Relaxed structures from a DFT study of these cases:
- MoOF4 adsorbed on hydroxylated monoclinic ZrO2(-111), with 4.5 bridging OH per nm²
- the reaction O-H* + MoOF4 → O-MoOF3* + HF on hydroxylated monoclinic ZrO2(-111), with 4.5 bridging OH per nm²
- the reaction MoOF4 → MoOF3* + F* on hydroxylated monoclinic ZrO2(-111), with 4.5 bridging OH per nm²
- the reaction O-H* + MoOF4 → O-MoF4(OH)* on hydroxylated monoclinic ZrO2(-111), with 4.5 bridging OH per nm²

They can include metastable forms and reference structures, such as a clean host or a free molecule. Learned potentials proposed many of the starting structures, and made any amorphous part.

A slab (H12O78Zr36), relaxed in r2SCAN+rVV10 with the first 45 atoms held:
126
Lattice="11.9703 0 0 -4.9808 11.1149 0 0 0 27.5" pbc="T T F"
H 0.136 2.003 6.001
H 6.455 5.707 6.001
H 0.808 9.414 6
H 7.439 2.711 6.131
H 1.79 6.416 6.131
H -3.862 10.115 6.135
O -0.314 2.757 6.399
O 6.005 6.461 6.4
O 0.357 10.167 6.4
O 7.946 3.331 6.665
O 2.297 7.037 6.664
O -3.355 10.739 6.665
O 10.665 0.424 7.316
O 5.014 4.129 7.315
O -0.636 7.834 7.316
O 4.149 0.677 7.63
O 8.146 0.699 7.563
Zr 9.684 2.355 7.648
O -1.501 4.382 7.631
O 2.496 4.404 7.561
Zr 4.033 6.059 7.648
O -3.155 8.109 7.562
O 4.819 8.087 7.63
Zr -1.617 9.764 7.647
Zr 3.741 2.632 8.046
Zr -1.91 6.337 8.046
Zr 4.411 10.042 8.046
Zr 6.226 0.108 8.101
Zr 0.575 3.813 8.1
Zr 6.894 7.518 8.101
O 1.751 2.014 8.175
O 8.07 5.719 8.178
O 2.42 9.424 8.178
Zr 0.501 0.4 8.405
Zr 6.821 4.106 8.405
Zr 1.17 7.811 8.405
O 5.89 2.14 8.743
O 0.24 5.845 8.743
O 6.559 9.55 8.743
O -0.659 2.231 9.026
O 5.661 5.936 9.027
O 0.01 9.641 9.027
O 8.57 3.07 9.241
O 2.919 6.775 9.241
O -2.731 10.48 9.241
O 3.798 3.007 9.992
O -1.864 6.695 9.992
O 4.476 10.413 9.981
O 6.678 0.198 10.309
O 1.028 3.903 10.329
O 7.355 7.596 10.323
O 0.238 0.315 10.549
O 6.571 4.022 10.544
O 0.903 7.717 10.539
Zr 5.544 2.033 10.833
Zr -0.088 5.742 10.848
Zr 6.237 9.436 10.853
O 4.246 0.467 11.028
O 4.92 7.875 11.025
O -1.399 4.166 11.063
Zr -0.275 2.335 11.201
Zr 6.04 6.041 11.177
Zr 0.379 9.742 11.166
Zr 8.634 3.566 11.272
Zr 2.969 7.257 11.257
Zr -2.689 10.963 11.261
O 9.726 1.73 11.433
O 4.091 5.432 11.405
O -1.568 9.133 11.403
Zr 8.429 0.138 11.54
Zr 2.776 3.868 11.593
Zr -2.88 7.567 11.596
O 1.802 1.874 11.864
O 8.096 5.564 11.916
O 2.438 9.271 11.86
O 7.292 1.999 12.101
O 1.656 5.703 12.114
O -4.006 9.407 12.11
O -1.106 6.612 12.436
O 5.209 10.313 12.436
O 4.595 2.93 12.453
O -0.234 2.72 13.228
O 6.081 6.5 13.205
O 0.426 10.212 13.188
O 3.345 7.366 13.395
O -2.337 11.055 13.398
O 8.936 3.641 13.493
O 8.077 0.017 13.612
O 2.449 3.745 13.675
O -3.229 7.472 13.682
Zr 1.529 1.761 14.018
Zr 2.177 9.176 14.013
Zr 7.83 5.488 14.073
Zr 7.716 2.017 14.188
O 0.222 0.169 14.294
Zr 2.128 5.786 14.33
O 0.94 7.582 14.265
Zr -3.58 9.49 14.343
Zr 4.603 3.248 14.405
Zr -1.064 6.984 14.379
Zr 5.216 10.71 14.385
O 6.636 3.838 14.559
O 5.826 1.432 14.805
O 0.199 5.216 14.831
O 4.181 5.205 14.813
Zr 4.965 7.278 14.787
O -1.481 8.929 14.799
O 6.441 8.904 14.784
Zr -0.699 10.932 14.784
Zr -1.271 3.631 14.903
O 9.579 1.527 14.999
O 3.342 1.756 15.115
O -2.338 5.505 15.076
O 3.959 9.215 15.12
O 0.513 2.542 15.716
O 6.68 6.345 15.77
O 1.05 9.961 15.756
O 3.027 6.864 16.026
O -2.677 10.556 16.025
H 1.568 10.577 16.283
H 1.848 0.192 16.423
H 6.504 5.635 16.396
H 2.575 7.616 16.427
H 0.894 2.95 16.496
O 10.11 3.522 16.803
H 10.181 2.663 17.226

A slab (F4H12MoO79Zr36), relaxed in r2SCAN+rVV10 with the first 45 atoms held:
132
Lattice="11.9703 0 0 -4.9808 11.1149 0 0 0 27.5" pbc="T T F"
H 0.136 2.003 6.001
H 6.455 5.707 6.001
H 0.808 9.414 6
H 7.439 2.71 6.131
H 1.79 6.416 6.131
H -3.862 10.115 6.135
O -0.314 2.757 6.399
O 6.005 6.461 6.4
O 0.357 10.167 6.4
O 7.946 3.331 6.665
O 2.297 7.037 6.664
O -3.355 10.739 6.665
O 10.665 0.424 7.316
O 5.014 4.129 7.315
O -0.636 7.834 7.316
O 4.15 0.677 7.63
O 8.146 0.699 7.563
Zr 9.684 2.355 7.648
O -1.501 4.382 7.631
O 2.496 4.404 7.561
Zr 4.033 6.059 7.648
O -3.154 8.109 7.562
O 4.819 8.087 7.63
Zr -1.617 9.764 7.648
Zr 3.741 2.632 8.046
Zr -1.91 6.337 8.046
Zr 4.411 10.042 8.046
Zr 6.226 0.108 8.101
Zr 0.575 3.813 8.1
Zr 6.894 7.518 8.101
O 1.75 2.014 8.175
O 8.07 5.719 8.178
O 2.42 9.424 8.178
Zr 0.501 0.4 8.405
Zr 6.821 4.106 8.405
Zr 1.17 7.811 8.405
O 5.89 2.14 8.743
O 0.24 5.845 8.743
O 6.559 9.55 8.743
O -0.659 2.231 9.026
O 5.661 5.936 9.027
O 0.01 9.641 9.027
O 8.57 3.07 9.241
O 2.919 6.775 9.241
O -2.731 10.48 9.241
O 3.802 3.028 9.971
O -1.856 6.717 9.989
O 4.471 10.432 9.993
O 6.692 0.193 10.317
O 1.02 3.902 10.303
O 7.354 7.597 10.327
O 0.237 0.315 10.542
O 0.917 7.737 10.545
O 6.568 4.018 10.552
Zr 5.567 2.025 10.837
Zr -0.096 5.743 10.84
Zr 6.218 9.446 10.867
O 4.244 0.464 10.992
O -1.409 4.172 11.045
O 4.913 7.873 11.006
Zr -0.278 2.337 11.151
Zr 6.043 6.039 11.177
Zr 0.39 9.76 11.166
Zr -2.681 10.964 11.249
Zr 8.616 3.547 11.297
Zr 2.97 7.271 11.256
O 9.752 1.734 11.442
O 4.095 5.435 11.424
O -1.558 9.136 11.418
Zr 8.45 0.158 11.603
Zr 2.768 3.872 11.55
Zr -2.882 7.571 11.587
O 1.777 1.878 11.852
O 8.111 5.563 11.913
O 2.453 9.304 11.906
O 7.294 1.979 12.115
O 1.645 5.706 12.09
O -3.997 9.409 12.109
O 4.493 2.862 12.397
O -1.104 6.605 12.439
O 5.219 10.29 12.472
O -0.207 2.834 13.191
O 6.112 6.57 13.191
O 0.446 10.27 13.185
O 3.339 7.344 13.377
O -2.322 11.071 13.384
O 8.993 3.618 13.5
O 8.203 0.124 13.724
O 2.447 3.769 13.655
O -3.208 7.469 13.687
Zr 1.546 1.765 13.996
Zr 2.169 9.212 14.031
O 6.521 3.885 14.098
Zr 7.84 5.47 14.055
O 0.233 0.189 14.254
Zr 4.542 3.275 14.324
Zr 2.156 5.814 14.299
O 0.944 7.619 14.259
Zr -3.561 9.5 14.319
Zr 7.626 2.072 14.366
Zr -1.064 7.026 14.367
Zr 5.268 10.632 14.481
O 5.734 1.504 14.735
Zr -1.176 3.726 14.743
O 4.18 5.226 14.794
O 0.213 5.259 14.807
Zr 4.972 7.247 14.767
O 6.472 8.904 14.791
O -1.474 8.958 14.785
Zr -0.704 10.965 14.786
O 9.863 1.709 15.141
O 3.295 1.771 15.117
O -2.3 5.498 15.086
O 3.971 9.126 15.062
O 0.523 2.607 15.669
O 6.7 6.276 15.736
O 1.053 10.035 15.737
O 3.002 6.84 16.026
O -2.69 10.56 16.014
F 8.015 3.211 16.092
H 1.614 10.662 16.223
F 7.941 0.824 16.326
H 1.828 0.186 16.42
H 2.554 7.591 16.431
H 0.931 2.942 16.471
H 6.618 5.651 16.465
F 5.247 10.995 16.686
O 10.323 3.381 16.964
Mo 9.605 1.828 17.065
O 10.868 1.387 18.387
F 8.34 2.06 18.389
H 10.996 0.433 18.473

A slab (F4H12MoO79Zr36), relaxed in r2SCAN+rVV10 with the first 45 atoms held:
132
Lattice="11.9703 0 0 -4.9808 11.1149 0 0 0 27.5" pbc="T T F"
H 0.136 2.003 6.001
H 6.455 5.707 6.001
H 0.808 9.414 6
H 7.439 2.71 6.131
H 1.79 6.416 6.131
H -3.862 10.115 6.135
O -0.314 2.757 6.399
O 6.005 6.461 6.4
O 0.357 10.167 6.4
O 7.946 3.331 6.665
O 2.297 7.037 6.664
O -3.355 10.739 6.665
O 10.665 0.424 7.316
O 5.014 4.129 7.315
O -0.636 7.834 7.316
O 4.15 0.677 7.63
O 8.146 0.699 7.563
Zr 9.684 2.355 7.648
O -1.501 4.382 7.631
O 2.496 4.404 7.561
Zr 4.033 6.059 7.648
O -3.154 8.109 7.562
O 4.819 8.087 7.63
Zr -1.617 9.764 7.648
Zr 3.741 2.632 8.046
Zr -1.91 6.337 8.046
Zr 4.411 10.042 8.046
Zr 6.226 0.108 8.101
Zr 0.575 3.813 8.1
Zr 6.894 7.518 8.101
O 1.75 2.014 8.175
O 8.07 5.719 8.178
O 2.42 9.424 8.178
Zr 0.501 0.4 8.405
Zr 6.821 4.106 8.405
Zr 1.17 7.811 8.405
O 5.89 2.14 8.743
O 0.24 5.845 8.743
O 6.559 9.55 8.743
O -0.659 2.231 9.026
O 5.661 5.936 9.027
O 0.01 9.641 9.027
O 8.57 3.07 9.241
O 2.919 6.775 9.241
O -2.731 10.48 9.24
O 3.802 3.021 9.993
O -1.849 6.722 9.978
O 4.461 10.419 9.988
O 6.682 0.188 10.326
O 1.043 3.903 10.319
O 7.342 7.604 10.305
O 0.243 0.321 10.545
O 6.558 4.019 10.543
O 0.919 7.722 10.549
Zr -0.085 5.732 10.84
Zr 6.225 9.445 10.842
Zr 5.549 2.036 10.867
O 4.243 0.465 11.013
O -1.405 4.17 11.005
O 4.911 7.875 11.046
Zr 6.048 6.037 11.15
Zr -0.28 2.347 11.166
Zr 0.388 9.745 11.171
Zr 8.619 3.553 11.254
Zr 2.968 7.253 11.291
Zr -2.684 10.971 11.256
O 9.741 1.724 11.415
O 4.099 5.441 11.445
O -1.56 9.139 11.411
Zr 8.417 0.162 11.585
Zr 2.797 3.863 11.598
Zr -2.879 7.573 11.562
O 1.782 1.886 11.895
O 8.108 5.578 11.856
O 2.452 9.266 11.91
O 7.301 1.997 12.109
O 1.643 5.696 12.13
O -4.006 9.404 12.091
O -1.119 6.599 12.413
O 5.201 10.302 12.438
O 4.553 2.891 12.474
O -0.23 2.846 13.181
O 6.132 6.534 13.174
O 0.449 10.247 13.19
O 8.967 3.655 13.391
O -2.319 11.039 13.377
O 3.321 7.343 13.508
O 8.082 0.054 13.688
O 2.525 3.804 13.7
O -3.196 7.464 13.659
Zr 1.493 1.789 14.025
Zr 7.866 5.464 14.013
Zr 2.18 9.191 14.051
O 0.264 0.198 14.251
Zr 7.732 2.088 14.33
O 6.55 3.886 14.283
O 0.904 7.579 14.272
Zr -3.502 9.509 14.307
Zr 2.001 5.751 14.361
Zr -1.099 6.967 14.35
Zr 5.246 10.721 14.366
Zr 4.585 3.233 14.476
O 0.101 5.181 14.732
Zr 5.146 7.415 14.718
O 5.792 1.487 14.784
O 9.823 1.539 14.771
Zr -1.37 3.543 14.786
O -1.469 8.924 14.802
O 6.509 8.968 14.76
Zr -0.688 10.955 14.77
O 3.294 1.72 15.054
O 4.165 5.398 15.071
O -2.342 5.462 15.116
O 3.991 9.201 15.129
O 6.839 6.362 15.637
O 0.365 2.588 15.736
O 1.033 9.996 15.754
O 8.62 3.128 16.021
O -2.652 10.55 16.021
H 0.929 3.198 16.238
F 2.289 4.408 16.299
F 2.41 6.745 16.287
H 1.885 0.185 16.432
H 0.84 9.301 16.391
H 8.155 3.835 16.481
H 6.875 6.205 16.585
F 4.503 3.548 16.763
O 4.662 7.251 16.937
H 3.969 7.924 17.012
Mo 3.899 5.405 17.086
F 5.578 5.274 17.915
O 2.969 5.459 18.47
